Relaxed structures from a DFT study of the Σ99 (557)[1-10] symmetric tilt grain boundary in fcc Ir

They can include metastable forms and reference structures, such as a clean host or a free molecule. Learned potentials proposed many of the starting structures, and made any amorphous part.

One form of the boundary (Ir60), relaxed in r2SCAN:
60
Lattice="2.7188 0 0 -1.3594 13.5259 0 0 0 23.6874" pbc="T T T"
Ir 1.359 9.554 0.031
Ir 0 7.228 0.436
Ir 1.359 4.916 0.793
Ir 0 2.59 1.32
Ir 1.359 0.261 1.63
Ir 1.359 11.48 1.898
Ir 0 9.15 2.318
Ir 1.359 6.817 2.779
Ir 0 4.519 3.132
Ir 1.359 2.187 3.642
Ir 1.359 13.462 4.02
Ir 0 11.15 4.184
Ir 1.359 8.717 4.575
Ir 0 6.479 5.243
Ir 1.359 4.166 5.37
Ir 1.359 1.064 6.123
Ir 0 9.902 6.427
Ir 1.359 12.213 6.424
Ir 0 3.066 7.295
Ir 1.359 5.59 7.578
Ir 0 7.814 8.004
Ir 1.359 10.126 8.598
Ir 0 12.492 8.78
Ir 0 1.227 9.143
Ir 1.359 3.555 9.55
Ir 0 5.868 9.952
Ir 1.359 8.192 10.354
Ir 0 10.578 10.847
Ir 1.359 12.857 11.149
Ir 1.359 1.639 11.448
Ir 0 3.972 11.875
Ir 1.359 6.298 12.28
Ir 0 8.61 12.637
Ir 1.359 10.936 13.164
Ir 0 13.265 13.474
Ir 0 2.046 13.741
Ir 1.359 4.376 14.162
Ir 0 6.709 14.623
Ir 1.359 9.007 14.975
Ir 0 11.339 15.486
Ir 0 0.064 15.864
Ir 1.359 2.375 16.028
Ir 0 4.809 16.419
Ir 1.359 7.047 17.087
Ir 0 9.36 17.213
Ir 0 12.461 17.967
Ir 0 1.313 18.267
Ir 1.359 3.623 18.27
Ir 1.359 10.46 19.138
Ir 0 7.936 19.422
Ir 1.359 5.712 19.848
Ir 0 3.4 20.442
Ir 1.359 1.034 20.624
Ir 1.359 12.298 20.987
Ir 0 9.971 21.393
Ir 1.359 7.658 21.795
Ir 0 5.333 22.198
Ir 1.359 2.948 22.691
Ir 0 0.669 22.992
Ir 0 11.887 23.291

One form of the boundary (Ir64), relaxed in r2SCAN:
64
Lattice="2.7188 0 0 -1.3594 13.5259 0 0 0 25.2827" pbc="T T T"
Ir 0 7.24 0.047
Ir 1.359 4.901 0.543
Ir 0 2.601 0.829
Ir 1.359 0.28 1.232
Ir 1.359 11.475 1.626
Ir 0 9.165 1.94
Ir 1.359 6.841 2.358
Ir 0 4.482 2.866
Ir 1.359 2.177 3.135
Ir 1.359 13.401 3.583
Ir 0 11.144 4.007
Ir 1.359 8.841 4.213
Ir 0 6.405 4.628
Ir 1.359 4.16 5.315
Ir 0 1.81 5.391
Ir 1.359 12.338 6.054
Ir 0 9.959 6.435
Ir 1.359 7.629 6.466
Ir 1.359 0.721 7.353
Ir 0 3.241 7.602
Ir 1.359 5.481 8.008
Ir 0 7.794 8.636
Ir 1.359 10.186 8.787
Ir 0 12.439 9.249
Ir 0 1.227 9.618
Ir 1.359 3.538 9.96
Ir 0 5.86 10.382
Ir 1.359 8.235 10.878
Ir 0 10.524 11.154
Ir 1.359 12.847 11.549
Ir 1.359 1.641 11.953
Ir 0 3.95 12.281
Ir 1.359 6.286 12.688
Ir 0 8.624 13.184
Ir 1.359 10.925 13.47
Ir 0 13.246 13.874
Ir 0 2.051 14.268
Ir 1.359 4.361 14.581
Ir 0 6.685 15
Ir 1.359 9.044 15.507
Ir 0 11.349 15.777
Ir 0 0.124 16.225
Ir 1.359 2.382 16.648
Ir 0 4.685 16.855
Ir 1.359 7.121 17.269
Ir 0 9.366 17.957
Ir 1.359 11.716 18.032
Ir 0 1.188 18.696
Ir 1.359 3.567 19.076
Ir 0 5.897 19.107
Ir 0 12.805 19.995
Ir 1.359 10.285 20.243
Ir 0 8.045 20.649
Ir 1.359 5.732 21.278
Ir 0 3.34 21.429
Ir 1.359 1.087 21.89
Ir 1.359 12.299 22.259
Ir 0 9.987 22.602
Ir 1.359 7.666 23.023
Ir 0 5.291 23.519
Ir 1.359 3.002 23.795
Ir 0 0.679 24.19
Ir 0 11.885 24.595
Ir 1.359 9.576 24.922

One form of the boundary (Ir66), relaxed in r2SCAN:
66
Lattice="2.7188 0 0 -1.3594 13.5259 0 0 0 26.0705" pbc="T T T"
Ir 0 7.25 0.003
Ir 1.359 4.919 0.423
Ir 0 2.598 0.772
Ir 1.359 0.308 1.1
Ir 1.359 11.455 1.582
Ir 0 9.134 1.979
Ir 1.359 6.823 2.341
Ir 0 4.501 2.711
Ir 1.359 2.242 3.145
Ir 1.359 13.385 3.332
Ir 0 11.068 3.956
Ir 1.359 8.831 4.353
Ir 0 6.313 4.598
Ir 0 2.044 5.516
Ir 0 13.226 5.492
Ir 1.359 4.418 5.923
Ir 1.359 7.372 6.565
Ir 0 9.713 6.687
Ir 1.359 11.975 7.312
Ir 1.359 0.916 7.727
Ir 0 3.216 7.985
Ir 1.359 5.474 8.39
Ir 0 7.797 8.818
Ir 1.359 10.092 9.139
Ir 0 12.427 9.571
Ir 0 1.256 10
Ir 1.359 3.561 10.366
Ir 0 5.888 10.702
Ir 1.359 8.205 11.161
Ir 0 10.514 11.476
Ir 1.359 12.844 11.837
Ir 1.359 1.648 12.321
Ir 0 3.972 12.68
Ir 1.359 6.276 13.038
Ir 0 8.607 13.458
Ir 1.359 10.928 13.807
Ir 0 13.218 14.135
Ir 0 2.07 14.618
Ir 1.359 4.392 15.014
Ir 0 6.702 15.376
Ir 1.359 9.025 15.747
Ir 0 11.284 16.18
Ir 0 0.141 16.367
Ir 1.359 2.458 16.991
Ir 0 4.695 17.389
Ir 1.359 7.213 17.634
Ir 1.359 0.3 18.528
Ir 1.359 11.482 18.551
Ir 0 9.108 18.959
Ir 0 6.153 19.6
Ir 1.359 3.813 19.722
Ir 0 1.551 20.347
Ir 0 12.61 20.762
Ir 1.359 10.31 21.02
Ir 0 8.052 21.426
Ir 1.359 5.729 21.853
Ir 0 3.434 22.175
Ir 1.359 1.099 22.606
Ir 1.359 12.27 23.035
Ir 0 9.965 23.401
Ir 1.359 7.638 23.737
Ir 0 5.321 24.197
Ir 1.359 3.011 24.512
Ir 0 0.682 24.872
Ir 0 11.878 25.357
Ir 1.359 9.554 25.715

One form of the boundary (Ir118), relaxed in r2SCAN:
118
Lattice="5.4376 0 0 -1.3594 13.5259 0 0 0 23.3877" pbc="T T T"
Ir 0 7.268 0.043
Ir 2.718 7.264 0.036
Ir 1.36 4.966 0.339
Ir 4.078 4.969 0.342
Ir -0.007 2.616 0.823
Ir 2.727 2.615 0.821
Ir 1.36 0.274 1.272
Ir 4.078 0.273 1.277
Ir 1.367 11.507 1.497
Ir 4.07 11.511 1.499
Ir 0 9.2 1.949
Ir 2.717 9.212 1.918
Ir 1.352 6.854 2.368
Ir 4.085 6.853 2.371
Ir 0.002 4.544 2.637
Ir 2.719 4.544 2.637
Ir 1.36 2.248 3.132
Ir 4.078 2.244 3.129
Ir -0.007 0.081 3.793
Ir 2.723 0.084 3.798
Ir 2.719 11.123 3.82
Ir 0 11.266 3.754
Ir 1.464 8.728 4.189
Ir 3.977 8.731 4.186
Ir 1.36 4.193 4.85
Ir 0 6.522 4.83
Ir 4.081 4.185 4.854
Ir 2.722 6.521 4.853
Ir 0.001 9.789 5.847
Ir 1.377 11.985 5.963
Ir 4.062 11.986 5.962
Ir 4.079 0.806 6.141
Ir 1.36 0.789 6.163
Ir 0.008 3.058 6.742
Ir 2.713 3.062 6.742
Ir 1.356 5.535 7.076
Ir 4.082 5.54 7.075
Ir 2.719 7.793 7.419
Ir 0.002 7.78 7.45
Ir 1.407 10.09 7.925
Ir 4.031 10.094 7.927
Ir 0 12.415 8.27
Ir 2.719 12.414 8.274
Ir -0.002 1.185 8.555
Ir 2.721 1.184 8.555
Ir 1.357 3.533 9.012
Ir 4.081 3.522 9.004
Ir -0.002 5.832 9.423
Ir 2.721 5.842 9.408
Ir 1.365 8.169 9.752
Ir 4.073 8.164 9.751
Ir 0.001 10.528 10.214
Ir 2.717 10.547 10.246
Ir 1.359 12.838 10.622
Ir 4.079 12.836 10.622
Ir 1.361 1.606 10.876
Ir 4.078 1.607 10.894
Ir -0.003 3.926 11.327
Ir 2.722 3.945 11.308
Ir 1.36 6.262 11.73
Ir 4.078 6.258 11.737
Ir 0.001 8.557 12.036
Ir 2.718 8.56 12.033
Ir 1.351 10.911 12.515
Ir 4.086 10.91 12.517
Ir 0.001 13.252 12.971
Ir 2.718 13.252 12.966
Ir 0.009 2.015 13.192
Ir 2.711 2.019 13.191
Ir 1.361 4.314 13.612
Ir 4.078 4.326 13.643
Ir -0.007 6.673 14.065
Ir 2.726 6.671 14.062
Ir 1.359 8.982 14.331
Ir 4.077 8.982 14.33
Ir 0 11.282 14.823
Ir 2.719 11.278 14.826
Ir 4.079 2.26 15.448
Ir 1.359 2.403 15.514
Ir 1.355 13.442 15.492
Ir 4.085 13.445 15.487
Ir 0.102 4.795 15.88
Ir 2.614 4.798 15.883
Ir 1.356 7.005 16.547
Ir 4.078 7.004 16.524
Ir -0.003 9.341 16.548
Ir 2.719 9.333 16.544
Ir 4.077 3.737 17.541
Ir 0.016 1.54 17.656
Ir 2.701 1.541 17.657
Ir 0 12.72 17.835
Ir 2.718 12.737 17.857
Ir 1.365 10.464 18.436
Ir 4.071 10.468 18.436
Ir -0.004 7.985 18.769
Ir 2.722 7.991 18.77
Ir 1.359 5.732 19.113
Ir 4.076 5.746 19.144
Ir 0.047 3.432 19.621
Ir 2.671 3.436 19.619
Ir 1.359 1.112 19.968
Ir 4.078 1.111 19.964
Ir 1.357 12.342 20.249
Ir 4.08 12.341 20.249
Ir -0.003 10.004 20.698
Ir 2.721 9.993 20.706
Ir 1.358 7.684 21.101
Ir 4.081 7.694 21.117
Ir 0.005 5.362 21.445
Ir 2.713 5.357 21.446
Ir 1.361 2.979 21.94
Ir 4.077 2.998 21.907
Ir -0.001 0.69 22.316
Ir 2.72 0.688 22.316
Ir 0 11.919 22.587
Ir 2.717 11.92 22.57
Ir 1.356 9.581 23.002
Ir 4.081 9.6 23.021

One form of the boundary (Ir64), relaxed in r2SCAN:
64
Lattice="2.7188 0 0 -1.3594 13.5259 0 0 0 25.2415" pbc="T T T"
Ir 0.68 12.042 0.081
Ir -0.68 9.742 0.385
Ir 0.68 7.42 0.781
Ir 2.039 5.109 1.254
Ir 0.68 2.812 1.521
Ir 2.039 0.478 1.904
Ir -0.68 11.65 2.375
Ir 0.68 9.344 2.68
Ir -0.68 7.026 3.123
Ir 0.68 4.686 3.629
Ir 2.039 2.383 3.818
Ir 0.68 0.078 4.195
Ir 0.68 11.239 4.681
Ir -0.68 8.948 4.995
Ir 0.68 6.674 5.44
Ir 0.68 2.159 6.1
Ir 2.039 4.557 6.207
Ir 0.68 13.142 6.425
Ir -0.68 10.907 7.119
Ir 0.68 8.575 7.237
Ir 0.68 0.705 8.273
Ir 2.039 2.982 8.347
Ir 0.68 5.296 8.611
Ir -0.68 7.586 9.227
Ir 0.68 10.033 9.441
Ir -0.68 12.239 9.916
Ir 2.039 1.04 10.461
Ir 0.68 3.393 10.676
Ir 2.039 5.688 11.026
Ir 0.68 8.013 11.526
Ir -0.68 10.303 11.827
Ir 0.68 12.628 12.241
Ir 0.68 1.484 12.702
Ir 2.039 3.784 13.006
Ir 0.68 6.106 13.402
Ir -0.68 8.417 13.874
Ir 0.68 10.714 14.142
Ir -0.68 13.047 14.525
Ir 2.039 1.876 14.995
Ir 0.68 4.182 15.301
Ir 2.039 6.5 15.744
Ir 0.68 8.84 16.249
Ir -0.68 11.143 16.439
Ir 0.68 13.448 16.816
Ir 0.68 2.287 17.302
Ir 2.039 4.578 17.616
Ir 0.68 6.852 18.061
Ir 0.68 11.366 18.721
Ir -0.68 8.969 18.828
Ir 0.68 0.384 19.045
Ir 2.039 2.619 19.739
Ir 0.68 4.951 19.858
Ir 0.68 12.82 20.894
Ir -0.68 10.544 20.968
Ir 0.68 8.23 21.231
Ir 2.039 5.94 21.848
Ir 0.68 3.493 22.062
Ir 2.039 1.287 22.537
Ir -0.68 12.486 23.081
Ir 0.68 10.133 23.297
Ir -0.68 7.838 23.647
Ir 0.68 5.513 24.147
Ir 2.039 3.223 24.448
Ir 0.68 0.898 24.862

The cleaved cell (Ir60), relaxed in r2SCAN:
60
Lattice="2.7188 0 0 -1.3594 13.5259 0 0 0 36.6874" pbc="T T F"
Ir 0.002 9.837 6.933
Ir 1.362 12.055 7.267
Ir 1.362 0.827 7.624
Ir 0.002 3.152 8.013
Ir 1.362 5.467 8.408
Ir 0.002 7.76 8.661
Ir 1.362 10.093 9.145
Ir 0.002 12.457 9.547
Ir 0.002 1.234 9.89
Ir 1.362 3.555 10.273
Ir 0.002 5.888 10.681
Ir 1.362 8.2 11.012
Ir 0.002 10.53 11.439
Ir 1.362 12.841 11.844
Ir 1.362 1.639 12.189
Ir 0.002 3.957 12.587
Ir 1.362 6.293 12.99
Ir 0.002 8.6 13.326
Ir 1.362 10.928 13.799
Ir 0.002 13.258 14.151
Ir 0.002 2.041 14.488
Ir 1.362 4.384 14.882
Ir 0.002 6.717 15.346
Ir 1.362 9.017 15.658
Ir 0.002 11.338 16.129
Ir 0.002 0.079 16.527
Ir 1.362 2.381 16.759
Ir 0.002 4.819 17.148
Ir 1.362 7.055 17.83
Ir 0.002 9.391 17.907
Ir 0.002 12.433 18.593
Ir 0.002 1.289 18.964
Ir 1.362 3.612 18.998
Ir 1.362 10.498 19.851
Ir 0.002 7.979 20.119
Ir 1.362 5.742 20.55
Ir 0.002 3.441 21.169
Ir 1.362 1.052 21.318
Ir 1.362 12.327 21.735
Ir 0.002 10.005 22.115
Ir 1.362 7.691 22.487
Ir 0.002 5.373 22.917
Ir 1.362 2.987 23.418
Ir 0.002 0.699 23.692
Ir 0.002 11.903 24.04
Ir 1.362 9.586 24.447
Ir 0.002 7.277 24.818
Ir 1.362 4.949 25.235
Ir 0.002 2.621 25.723
Ir 1.362 0.313 26.002
Ir 1.362 11.513 26.339
Ir 0.002 9.195 26.756
Ir 1.362 6.893 27.112
Ir 0.002 4.532 27.545
Ir 1.362 2.182 28.055
Ir 1.362 13.41 28.266
Ir 0.002 11.116 28.626
Ir 1.362 8.8 29.019
Ir 0.002 6.496 29.396
Ir 1.362 4.279 29.754

The cleaved cell (Ir60), relaxed in r2SCAN:
60
Lattice="2.7188 0 0 -1.3594 13.5259 0 0 0 36.6874" pbc="T T F"
Ir 1.362 9.279 6.96
Ir 0.002 11.575 7.233
Ir 0.002 0.35 7.61
Ir 1.362 2.605 7.987
Ir 0.002 7.32 8.175
Ir 1.362 5.157 8.251
Ir 0.002 9.704 9.172
Ir 1.362 11.983 9.516
Ir 1.362 0.755 9.874
Ir 0.002 3.093 10.237
Ir 1.362 5.373 10.734
Ir 0.002 7.673 10.878
Ir 1.362 10.025 11.417
Ir 0.002 12.357 11.807
Ir 0.002 1.164 12.17
Ir 1.362 3.475 12.572
Ir 0.002 5.813 12.971
Ir 1.362 8.123 13.289
Ir 0.002 10.457 13.75
Ir 1.362 12.784 14.122
Ir 1.362 1.578 14.491
Ir 0.002 3.9 14.905
Ir 1.362 6.232 15.312
Ir 0.002 8.53 15.615
Ir 1.362 10.858 16.079
Ir 0.002 13.187 16.433
Ir 0.002 1.973 16.784
Ir 1.362 4.311 17.195
Ir 0.002 6.64 17.657
Ir 1.362 8.939 17.945
Ir 0.002 11.262 18.388
Ir 0.002 0.006 18.802
Ir 1.362 2.31 19.056
Ir 0.002 4.74 19.469
Ir 1.362 7.005 20.096
Ir 0.002 9.345 20.2
Ir 0.002 12.331 20.849
Ir 0.002 1.174 21.24
Ir 1.362 3.51 21.325
Ir 1.362 10.437 22.152
Ir 0.002 7.899 22.406
Ir 1.362 5.673 22.837
Ir 0.002 3.366 23.508
Ir 1.362 0.991 23.596
Ir 1.362 12.253 24.042
Ir 0.002 9.943 24.417
Ir 1.362 7.631 24.772
Ir 0.002 5.31 25.239
Ir 1.362 2.946 25.763
Ir 0.002 0.668 25.948
Ir 0.002 11.873 26.315
Ir 1.362 9.532 26.729
Ir 0.002 7.248 27.076
Ir 1.362 4.892 27.507
Ir 0.002 2.525 28.12
Ir 1.362 0.25 28.231
Ir 1.362 11.468 28.568
Ir 0.002 9.16 29
Ir 1.362 6.857 29.374
Ir 0.002 4.646 29.727
